Relaxed structures: Ag(111) on BaO(001) (rock salt structure)

The metal film is strained to fit the substrate, and the learned potential PET-MAD placed it. DFT then relaxed the substrate's upper half and the film's two nearest planes, with the rest of the film rigid.

The substrate's slab alone (21 Ba and 21 O atoms), relaxed in r2SCAN+rVV10:
42
Lattice="3.9016 7.8033 0 -11.7049 3.9016 0 0 0 26.9825" pbc="T T F"
Ba -1.952 1.947 5.5
Ba -9.756 5.848 5.5
Ba -5.854 5.848 5.5
Ba -1.952 5.848 5.5
Ba 1.949 5.848 5.5
Ba -5.854 9.75 5.5
Ba -1.952 9.75 5.5
O -7.83 3.886 5.596
O -3.928 3.886 5.596
O -0.027 3.886 5.596
O -7.83 7.787 5.596
O -3.928 7.787 5.596
O -0.027 7.787 5.596
O 3.875 7.787 5.596
Ba 0 0 8.231
O -5.852 1.951 8.231
O -1.951 1.951 8.231
Ba -7.803 3.902 8.231
Ba -3.902 3.902 8.231
Ba 0 3.902 8.231
O -9.754 5.852 8.231
O -5.853 5.852 8.231
O -1.951 5.852 8.231
O 1.951 5.852 8.231
Ba -7.803 7.803 8.231
Ba -3.902 7.803 8.231
Ba 0 7.803 8.231
O -5.853 9.754 8.231
O -11.682 3.908 10.861
O -7.78 3.908 10.861
O -3.879 3.908 10.861
O 0.023 3.908 10.861
O -7.78 7.81 10.861
O -3.879 7.81 10.861
O 0.023 7.81 10.861
Ba -5.855 1.952 10.954
Ba -1.954 1.952 10.954
Ba -9.757 5.853 10.954
Ba -5.856 5.853 10.954
Ba -1.954 5.853 10.954
Ba 1.948 5.853 10.954
Ba -5.855 9.755 10.954

The strained film alone (60 Ag atoms), relaxed in r2SCAN+rVV10:
60
Lattice="3.9016 7.8033 0 -11.7049 3.9016 0 0 0 26.9825" pbc="T T F"
Ag -0.004 0.018 13.207
Ag -4.426 2.099 13.207
Ag -1.565 2.359 13.207
Ag 1.296 2.619 13.207
Ag -8.848 4.18 13.207
Ag -5.987 4.44 13.207
Ag -3.126 4.7 13.207
Ag -0.264 4.96 13.207
Ag 2.597 5.22 13.207
Ag -7.547 6.781 13.207
Ag -4.686 7.041 13.207
Ag -1.825 7.301 13.207
Ag 1.036 7.561 13.207
Ag -6.247 9.382 13.207
Ag -3.386 9.642 13.207
Ag -2.901 1.407 15.567
Ag -0.04 1.667 15.567
Ag -7.323 3.488 15.567
Ag -4.462 3.748 15.567
Ag -1.6 4.008 15.567
Ag 1.261 4.268 15.567
Ag -8.883 5.829 15.567
Ag -6.022 6.089 15.567
Ag -3.161 6.349 15.567
Ag -0.3 6.61 15.567
Ag 2.561 6.87 15.567
Ag -7.583 8.43 15.567
Ag -4.722 8.69 15.567
Ag -1.86 8.95 15.567
Ag -6.282 11.031 15.567
Ag -1.344 0.706 17.914
Ag -5.766 2.787 17.914
Ag -2.905 3.047 17.914
Ag -0.044 3.307 17.914
Ag -10.188 4.868 17.914
Ag -7.327 5.128 17.914
Ag -4.465 5.388 17.914
Ag -1.604 5.648 17.914
Ag 1.257 5.908 17.914
Ag -8.887 7.469 17.914
Ag -6.026 7.729 17.914
Ag -3.165 7.989 17.914
Ag -0.304 8.249 17.914
Ag -7.587 10.07 17.914
Ag -4.726 10.33 17.914
Ag -4.292 2.093 20.267
Ag -1.431 2.353 20.267
Ag -11.575 3.914 20.267
Ag -8.714 4.174 20.267
Ag -5.853 4.434 20.267
Ag -2.992 4.694 20.267
Ag -0.13 4.954 20.267
Ag -10.275 6.515 20.267
Ag -7.413 6.775 20.267
Ag -4.552 7.035 20.267
Ag -1.691 7.295 20.267
Ag 1.17 7.555 20.267
Ag -8.974 9.116 20.267
Ag -6.113 9.376 20.267
Ag -3.252 9.636 20.267
